Relaxed surfaces of LuYO3 (P63/mmc)

Miller indices refer to the conventional cell with roughly a = 3.7 Å, c = 12.8 Å. A slab's termination, or an adsorbate's site, needn't be the most stable one. Unless it was free, the lattice is the bulk crystal's, which may come from another functional.

A (10-10) slab with OH added as an adsorbate (1 H, 12 Lu, 37 O and 12 Y atoms, net moment 1 μB), relaxed in r2SCAN with the first 34 atoms held:
62
Lattice="7.2953 0 0 0 12.6936 0 0 0 23.7239" pbc="T T F"
O 0 7.401 6.524
O 3.648 7.401 6.524
O 0 11.639 6.524
O 3.648 11.639 6.524
Lu 0 9.52 6.615
Lu 3.648 9.52 6.615
O 1.824 3.173 7.238
O 5.471 3.173 7.238
Y 1.824 6.426 7.563
Y 5.471 6.426 7.563
O 1.824 9.52 7.639
O 5.471 9.52 7.639
Y 1.824 12.615 7.563
Y 5.471 12.615 7.563
Lu 0 3.173 8.202
Lu 3.648 3.173 8.202
O 0 0.956 8.515
O 3.648 0.956 8.515
O 0 5.391 8.515
O 3.648 5.391 8.515
O 1.824 7.347 9.583
O 5.471 7.347 9.583
O 1.824 11.693 9.583
O 5.471 11.693 9.583
Lu 1.824 9.52 9.79
Lu 5.471 9.52 9.79
O 0 3.173 10.425
O 3.648 3.173 10.425
Y 0 0 10.612
Y 3.648 0 10.612
Y 0 6.347 10.612
Y 3.648 6.347 10.612
O 0 9.52 10.799
O 3.648 9.52 10.799
Lu 5.471 3.095 11.435
O 1.824 1.081 11.496
Lu 1.824 3.242 11.542
O 5.471 5.276 11.471
O 5.472 0.909 11.677
O 1.824 5.428 11.687
O 3.854 7.321 12.689
O 7.089 7.321 12.689
O 0.207 11.707 12.687
O 3.441 11.707 12.687
Lu 0.005 9.513 13.001
Lu 3.643 9.513 13.001
O 5.471 3.444 13.531
Y 1.824 0.437 13.583
Y 5.472 5.934 13.554
O 1.824 2.875 13.717
Y 1.824 6.518 13.685
Y 5.472 12.472 13.673
O 1.824 8.882 13.881
O 5.472 10.125 13.872
O 3.783 1.029 14.581
O 7.16 1.029 14.581
O 0.124 5.27 14.577
O 3.524 5.27 14.577
Lu 3.792 3.155 14.788
Lu 7.151 3.155 14.787
O 5.472 3.262 16.275
H 5.472 3.806 17.063

A (10-10) slab with OH added as an adsorbate (1 H, 12 Lu, 37 O and 12 Y atoms, net moment 1 μB), relaxed in HSE06+D4 with the first 34 atoms held:
62
Lattice="7.2953 0 0 0 12.6936 0 0 0 23.7239" pbc="T T F"
O 0 7.401 6.524
O 3.648 7.401 6.524
O 0 11.639 6.524
O 3.648 11.639 6.524
Lu 0 9.52 6.615
Lu 3.648 9.52 6.615
O 1.824 3.173 7.238
O 5.471 3.173 7.238
Y 1.824 6.426 7.563
Y 5.471 6.426 7.563
O 1.824 9.52 7.639
O 5.471 9.52 7.639
Y 1.824 12.615 7.563
Y 5.471 12.615 7.563
Lu 0 3.173 8.202
Lu 3.648 3.173 8.202
O 0 0.956 8.515
O 3.648 0.956 8.515
O 0 5.391 8.515
O 3.648 5.391 8.515
O 1.824 7.347 9.583
O 5.471 7.347 9.583
O 1.824 11.693 9.583
O 5.471 11.693 9.583
Lu 1.824 9.52 9.79
Lu 5.471 9.52 9.79
O 0 3.173 10.425
O 3.648 3.173 10.425
Y 0 0 10.612
Y 3.648 0 10.612
Y 0 6.347 10.612
Y 3.648 6.347 10.612
O 0 9.52 10.799
O 3.648 9.52 10.799
Lu 5.472 3.09 11.411
O 1.835 1.061 11.491
Lu 1.829 3.232 11.517
O 5.469 5.269 11.472
O 5.458 0.884 11.682
O 1.82 5.418 11.687
O 3.851 7.298 12.671
O 7.07 7.313 12.68
O 3.42 11.679 12.658
O 0.195 11.783 12.789
Lu 7.285 9.446 12.999
Lu 3.627 9.457 12.975
O 5.51 3.404 13.516
Y 5.459 5.926 13.531
Y 1.94 0.423 13.56
Y 5.353 12.398 13.641
O 1.841 2.797 13.715
Y 1.849 6.477 13.672
O 5.45 10.101 13.83
O 1.813 8.84 13.864
O 7.176 0.805 14.528
O 3.815 0.973 14.605
O 0.132 5.249 14.556
O 3.537 5.245 14.559
Lu 7.209 3.209 14.729
Lu 3.837 3.132 14.785
O 5.572 3.159 16.247
H 5.577 3.592 17.099

A (10-10) slab (12 Lu, 36 O and 12 Y atoms), relaxed in r2SCAN:
60
Lattice="3.6477 0 0 0 12.6936 0 0 0 33.2008" pbc="T T F"
O 0 7.585 7.697
Lu 0 9.71 7.914
O 0 11.808 7.949
O 1.824 2.585 8.632
Y 1.824 6.747 8.788
O 1.824 9.363 8.916
Y 1.824 0.249 8.961
Lu 0 3.172 9.503
O 0 5.41 9.542
O 0 1.044 10.111
O 1.824 11.638 10.807
O 1.824 7.309 10.926
Lu 1.824 9.492 11.039
O 0 3.531 11.71
Y 0 6.048 11.888
O 0 9.829 12.037
Y 0 12.469 11.954
Lu 1.824 3.112 12.737
O 1.824 0.945 12.874
O 1.824 5.287 13.035
O 0 7.394 13.791
Lu 0 9.553 14.144
O 0 11.723 14.183
O 1.824 2.927 14.894
Y 1.824 6.569 14.981
Y 1.824 0.239 15.088
O 1.824 9.156 15.151
Lu 0 3.26 15.924
O 0 5.427 15.925
O 0 1.088 16.22
O 1.824 11.606 16.981
O 1.824 7.267 17.276
Lu 1.824 9.434 17.277
O 0 3.538 18.05
Y 0 12.455 18.113
Y 0 6.125 18.22
O 0 9.767 18.307
O 1.824 0.97 19.018
Lu 1.824 3.141 19.056
O 1.824 5.3 19.41
O 0 7.406 20.165
O 0 11.748 20.326
Lu 0 9.582 20.464
Y 1.824 0.225 21.247
O 1.824 2.865 21.164
Y 1.824 6.646 21.313
O 1.824 9.163 21.49
Lu 0 3.202 22.162
O 0 5.384 22.275
O 0 1.056 22.393
O 1.824 11.65 23.09
O 1.824 7.284 23.658
Lu 1.824 9.521 23.697
Y 0 12.445 24.239
O 0 3.331 24.285
Y 0 5.947 24.413
O 0 10.109 24.569
O 1.824 0.885 25.251
Lu 1.824 2.983 25.287
O 1.824 5.109 25.504

A (10-15) slab (24 Lu, 72 O and 24 Y atoms), relaxed in r2SCAN with the first 42 atoms held:
120
Lattice="7.2953 0 0 1.8238 20.2634 0 0 0 27.1732" pbc="T T F"
Y 1.824 15.339 11.608
Y 5.471 15.339 11.608
O 3.648 19.789 12.102
O 7.295 19.789 12.102
O 1.824 13.075 12.153
O 5.471 13.075 12.153
Lu 3.648 9.247 12.432
Lu 7.295 9.247 12.432
O 1.824 2.533 12.483
O 5.471 2.533 12.483
Y 3.648 3.976 12.597
Y 7.295 3.976 12.597
O 1.824 5.419 12.712
O 5.471 5.419 12.712
Lu 1.824 18.968 12.762
Lu 5.471 18.968 12.762
O 3.648 15.14 13.042
O 7.295 15.14 13.042
O 1.824 8.426 13.092
O 5.471 8.426 13.092
Y 3.648 12.876 13.587
Y 7.295 12.876 13.587
O 3.648 10.613 14.132
O 7.295 10.613 14.132
O 1.824 17.327 14.081
O 5.471 17.327 14.081
Lu 1.824 6.785 14.411
Lu 5.471 6.785 14.411
O 3.648 0.071 14.462
O 7.295 0.071 14.462
Y 1.824 1.513 14.576
Y 5.471 1.513 14.576
O 3.648 2.956 14.691
O 7.295 2.956 14.691
Lu 3.648 16.506 14.741
Lu 7.295 16.506 14.741
O 1.824 12.678 15.02
O 5.471 12.678 15.02
O 3.648 5.964 15.071
O 7.295 5.964 15.071
Y 1.824 10.414 15.565
Y 5.471 10.414 15.565
O 5.472 15.521 7.683
O 1.802 3.102 7.957
O 5.494 3.097 7.955
Y 1.824 20.252 8.158
O 1.824 18.064 8.326
Lu 3.863 14.431 8.476
Lu 7.08 14.43 8.476
O 5.479 7.329 8.64
Lu 3.648 3.567 8.739
Lu 7.295 3.628 8.743
O 1.817 7.337 8.65
Y 3.644 8.716 8.823
Y 7.299 8.718 8.838
O 1.824 13.504 8.806
O 1.83 10.126 8.872
O 5.466 10.089 8.927
O 5.471 13.29 9.174
O 3.603 19.949 9.206
O 7.339 19.948 9.206
Y 3.543 17.866 9.768
Y 7.4 17.865 9.768
O 7.295 1.779 9.881
O 3.648 2.1 10.247
Lu 1.825 11.745 10.235
O 3.627 15.576 10.159
O 7.316 15.576 10.159
O 7.296 4.886 10.449
O 3.647 4.96 10.385
Lu 5.47 11.594 10.419
Y 1.835 6.411 10.603
Y 5.461 6.409 10.592
Lu 1.855 1.219 10.744
Lu 5.44 1.217 10.743
O 3.651 7.812 10.825
O 7.293 7.798 10.832
O 5.472 17.622 10.969
O 3.591 10.915 11.136
O 7.352 10.906 11.125
O 1.824 17.582 11.102
O 3.591 14.847 16.049
O 7.352 14.838 16.037
O 1.824 8.17 16.072
O 5.471 8.13 16.204
O 7.292 17.941 16.348
O 3.65 17.954 16.341
Lu 3.679 4.272 16.431
Lu 7.264 4.271 16.429
Y 1.813 19.342 16.571
Y 5.482 19.344 16.581
O 1.823 0.603 16.724
O 5.472 0.53 16.788
Lu 5.473 14.158 16.755
O 5.471 3.39 16.926
Lu 1.822 14.008 16.938
O 3.627 10.177 17.014
O 7.316 10.177 17.014
O 1.824 3.71 17.292
Y 3.543 7.887 17.405
Y 7.4 7.886 17.405
O 3.604 5.804 17.967
O 7.34 5.803 17.967
O 5.472 12.462 18
O 5.477 15.664 18.247
O 1.818 15.627 18.301
Y 3.644 17.035 18.336
Y 7.299 17.037 18.35
Lu 1.825 1.861 18.43
Lu 5.471 1.922 18.434
O 1.824 12.249 18.368
O 1.83 18.416 18.523
O 5.464 18.423 18.533
Lu 3.863 11.322 18.697
Lu 7.08 11.322 18.697
O 1.824 7.689 18.847
Y 1.824 5.501 19.016
O 3.625 2.392 19.219
O 7.317 2.388 19.216
O 5.471 10.232 19.49

A (1 0 -1 10) slab (18 Lu, 54 O and 18 Y atoms), relaxed in r2SCAN with the first 34 atoms held:
90
Lattice="3.6477 0 0 0 34.0446 0 0 0 26.0204" pbc="T T F"
O 1.824 14.71 11.243
O 1.824 26.034 11.183
O 0 31.732 11.243
O 0 20.408 11.303
Lu 0 13.733 11.636
O 0 2.408 11.696
Y 0 4.733 11.832
Y 1.824 21.755 11.832
O 0 7.057 11.969
Lu 0 29.778 12.029
O 0 11.778 12.421
O 0 23.102 12.361
O 1.824 28.801 12.421
O 1.824 17.477 12.481
Lu 1.824 10.801 12.814
O 1.824 33.522 12.874
Y 1.824 1.802 13.01
Y 0 18.824 13.01
O 1.824 4.126 13.147
Lu 1.824 26.847 13.206
O 1.824 20.171 13.539
O 1.824 8.847 13.599
O 0 25.87 13.599
O 0 14.545 13.659
Lu 0 7.87 13.992
O 0 30.591 14.052
Y 1.824 15.893 14.188
Y 0 32.915 14.188
O 0 1.195 14.324
Lu 0 23.915 14.384
O 0 17.24 14.717
O 0 5.916 14.777
O 1.824 11.614 14.837
O 1.824 22.938 14.777
O 0 22.871 7.277
O 1.824 30.769 7.93
Lu 1.824 22.54 8.067
O 1.824 11.129 8.159
O 0 3.609 8.497
Lu 1.824 4.678 8.549
O 1.824 15.402 8.508
Y 1.824 13.357 8.664
O 1.824 20.468 8.734
Y 0 31.031 8.82
O 0 26.357 9.091
Y 0 10.392 9.193
O 0 7.994 9.292
Lu 0 19.684 9.367
O 0 33.432 9.391
Y 1.824 27.516 9.557
Lu 0 1.531 9.737
O 0 12.762 9.67
O 0 17.69 9.903
O 0 29.065 9.963
O 1.824 23.337 10.055
Lu 1.824 16.6 10.181
O 1.824 5.204 10.419
O 1.824 1.056 10.525
Y 0 24.714 10.587
Y 1.824 7.775 10.67
O 1.824 9.926 10.759
Lu 1.824 33.007 10.791
Lu 1.824 4.64 15.229
O 1.824 27.722 15.261
Y 0 12.934 15.433
Y 1.824 29.873 15.351
O 1.824 2.547 15.496
O 1.824 32.444 15.601
Lu 1.824 21.048 15.839
O 1.824 14.311 15.965
O 0 8.583 16.058
O 0 19.958 16.118
Lu 0 2.072 16.284
O 0 24.886 16.351
Y 1.824 10.132 16.464
O 0 4.216 16.63
Lu 0 17.964 16.653
O 0 29.653 16.728
Y 0 27.255 16.827
O 0 11.291 16.93
Y 0 6.617 17.2
O 1.824 17.18 17.286
Y 1.824 24.291 17.357
O 1.824 22.246 17.512
Lu 1.824 32.97 17.472
O 0 34.038 17.523
O 1.824 26.519 17.862
Lu 1.824 15.107 17.953
O 1.824 6.879 18.091
O 0 14.777 18.743

A (11-26) slab (16 Lu, 48 O and 16 Y atoms), relaxed in r2SCAN with the first 28 atoms held:
80
Lattice="6.3179 0 0 0 16.7594 0 0 0 26.351" pbc="T T F"
O 2.106 1.673 11.836
O 1.053 4.368 11.752
O 0 7.211 11.794
Lu 4.212 7.211 11.794
O 1.053 10.053 11.836
O 2.106 12.748 11.752
O 3.159 15.59 11.794
Lu 5.265 15.59 11.794
Y 0 2.425 12.485
Y 3.159 10.805 12.485
O 4.212 3.178 13.133
O 5.265 11.557 13.133
O 5.265 0.482 13.218
Lu 1.053 6.02 13.175
O 3.159 6.02 13.175
O 4.212 8.862 13.218
O 0 14.399 13.175
Lu 2.106 14.399 13.175
Y 3.159 1.234 13.866
Y 0 9.614 13.866
O 1.053 1.987 14.515
O 2.106 10.366 14.515
O 0 4.829 14.557
Lu 4.212 4.829 14.557
O 1.053 7.671 14.599
O 3.159 13.209 14.557
Lu 5.265 13.209 14.557
O 2.106 16.051 14.599
O 3.082 4.665 6.993
Lu 2.187 2.959 7.68
O 0.11 2.854 8.029
O 4.498 12.316 8.177
Y 0.007 13.662 8.491
Y 2.965 5.998 8.617
O 3.154 1.264 8.749
Lu 4.257 10.221 8.886
Lu 5.252 1.517 9.069
O 0.954 6.562 9.079
O 1.859 14.95 9.06
O 6.111 9.613 9.163
O 1.222 12.206 9.189
O 2.159 4.07 9.377
Y 0.042 4.695 9.788
Y 3.121 13.216 9.794
O 3.207 8.308 9.979
Lu 2.084 0.001 10.202
O 6.248 0.121 10.317
Lu 1.01 8.406 10.261
O 4.291 5.527 10.359
O 5.319 13.927 10.361
O 5.166 2.854 10.58
O 4.169 11.224 10.625
Y 0.053 11.817 11.114
Y 3.145 3.657 11.279
Y 0.014 0.003 15.072
Y 3.106 8.602 15.237
O 5.308 9.195 15.726
O 4.311 0.806 15.771
O 3.229 3.539 16.034
O 4.157 6.492 15.99
O 5.186 14.892 15.992
Lu 1.075 3.659 16.149
Lu 2.149 12.014 16.09
O 6.27 12.111 16.372
Y 0.038 7.203 16.557
Y 3.117 15.724 16.563
O 1 16.35 16.974
O 1.937 8.213 17.162
O 3.366 10.806 17.188
Lu 4.224 2.143 17.282
O 1.3 5.469 17.291
O 2.205 13.857 17.272
Lu 5.22 10.198 17.465
O 0.005 2.395 17.602
Y 0.194 14.421 17.734
Y 3.152 6.757 17.86
O 4.979 8.103 18.174
O 3.049 0.806 18.322
Lu 0.971 0.701 18.671
O 0.077 15.754 19.358

A (11-24) slab (14 Lu, 42 O and 14 Y atoms), relaxed in r2SCAN with the first 30 atoms held:
70
Lattice="6.3179 0 0 0 14.6407 0 0 0 26.9605" pbc="T T F"
O 2.106 1.006 11.404
O 4.212 8.327 11.404
Y 0 1.868 11.899
Lu 1.053 5.528 11.899
O 3.159 5.528 11.899
Y 0 9.188 11.899
O 3.159 12.848 11.899
Lu 5.265 12.848 11.899
O 4.212 2.729 12.394
O 2.106 10.049 12.394
O 5.265 0.098 12.985
O 1.053 7.418 12.985
Y 3.159 0.959 13.48
O 0 4.619 13.48
Lu 4.212 4.619 13.48
Y 3.159 8.279 13.48
O 0 11.939 13.48
Lu 2.106 11.939 13.48
O 1.053 1.82 13.975
O 5.265 9.14 13.975
O 4.212 6.509 14.567
O 2.106 13.83 14.567
Y 0 0.05 15.062
Lu 1.053 3.71 15.062
O 3.159 3.71 15.062
Y 0 7.37 15.062
O 3.159 11.03 15.062
Lu 5.265 11.03 15.062
O 4.212 0.911 15.556
O 2.106 8.231 15.556
O 0.678 5.552 7.701
O 5.64 12.872 7.701
Lu 5.284 0.024 8.637
Lu 1.034 7.345 8.637
O 3.317 0.431 9.037
Y 6.221 4.132 9.03
O 3.001 7.751 9.037
Y 0.097 11.453 9.03
O 4.153 4.447 9.431
O 2.165 11.767 9.431
O 5.562 1.949 9.698
O 0.756 9.269 9.698
O 6.306 6.317 10.249
Lu 4.119 6.464 10.242
O 0.012 13.637 10.249
Lu 2.199 13.784 10.242
Y 3.303 2.564 10.311
Y 3.015 9.884 10.311
O 1.194 3.636 10.784
O 5.124 10.956 10.784
O 1.194 5.602 16.176
O 5.124 12.922 16.176
Y 3.303 6.674 16.649
Y 3.015 13.994 16.649
Lu 4.119 2.774 16.718
O 6.306 2.921 16.712
Lu 2.199 10.094 16.718
O 0.012 10.241 16.712
O 5.562 7.289 17.262
O 0.756 14.609 17.262
O 4.153 4.791 17.53
O 2.165 12.111 17.53
O 3.001 1.486 17.924
Y 6.221 5.105 17.931
O 3.317 8.807 17.924
Y 0.097 12.426 17.931
Lu 1.034 1.893 18.324
Lu 5.284 9.213 18.324
O 0.678 3.686 19.259
O 5.64 11.006 19.259

A (21-32) slab (18 Lu, 54 O and 18 Y atoms), relaxed in r2SCAN:
90
Lattice="9.6508 0 0 -2.7574 12.9163 0 0 0 25.8605" pbc="T T F"
Lu 1.987 3.523 7.849
O -0.02 3.666 7.778
O 1.364 12.366 7.857
O 7.734 7.24 8.105
O 2.022 5.404 8.397
Y -0.203 5.924 8.527
Lu -1.924 9.387 8.503
Y 5.939 0.164 8.649
O 8.141 0.693 8.784
O 6.016 2.516 8.756
O -2.115 11.429 8.907
Lu 8.123 2.778 9.026
O -0.023 9.613 9.123
O 4.202 7.208 9.174
Y 0.032 12.013 9.465
O 2.603 2.744 9.635
Y 6.218 6.356 9.604
Lu 4.198 9.225 9.695
O 8.046 4.91 9.792
O 4.002 11.346 9.935
O 6.271 8.889 10.021
Lu 4.68 2.725 10.298
O 4.671 0.526 10.386
O 0.59 6.825 10.363
Y 6.243 12.441 10.409
Y 2.805 6.026 10.492
O 4.786 4.875 10.698
Lu 0.73 8.92 10.91
O 8.927 2.3 10.991
O 1.451 0.226 11.1
O 2.859 8.715 11.205
Lu 1.34 2.395 11.339
O 0.761 11.005 11.394
O 6.892 6.652 11.642
O 1.33 4.545 11.841
Y -0.701 5.687 11.925
Y 2.741 12.001 11.896
Lu 6.933 8.792 12.077
O 7.515 0.077 12.315
O 5.484 2.502 12.299
O 6.878 10.912 12.266
O -0.661 8.522 12.488
Lu 7.541 2.227 12.598
O 3.406 6.371 12.723
Y 5.515 5.354 12.93
Y -0.689 11.813 12.93
O 7.624 4.338 13.138
Lu 3.489 8.482 13.262
O 2.039 2.187 13.372
O 3.515 10.632 13.546
O 5.546 8.207 13.562
O 1.395 12.713 13.595
Lu 4.096 1.917 13.783
Y 2.079 5.022 13.935
O 0.049 6.164 14.019
Y 5.531 11.624 13.964
O 4.138 4.057 14.219
Lu 0.038 8.314 14.521
O -2.14 12.62 14.466
O 8.17 1.994 14.656
O -0.072 10.483 14.76
O 2.102 8.409 14.869
Lu 0.649 1.789 14.951
O 6.243 5.834 15.163
Y 8.224 4.683 15.369
O 0.788 3.884 15.497
O 6.358 10.183 15.475
Y 2.029 11.184 15.452
Lu 6.349 7.984 15.562
O 4.758 1.82 15.839
O 4.27 12.279 15.925
O 2.984 5.799 16.068
Lu 6.831 1.484 16.165
O -1.225 7.964 16.225
Y 4.811 4.353 16.257
Y -1.411 11.613 16.395
O 1.402 1.095 16.737
O 6.827 3.501 16.687
Lu 2.907 7.931 16.834
O 0.737 12.196 16.953
O 5.014 8.192 17.104
O 2.889 10.016 17.077
Y 5.09 10.545 17.212
Y 1.582 4.785 17.333
Lu 3.303 1.322 17.358
O -0.644 5.305 17.464
O 3.295 3.469 17.756
Lu -0.608 7.186 18.011
O 6.908 11.259 18.003
O 1.399 7.043 18.083
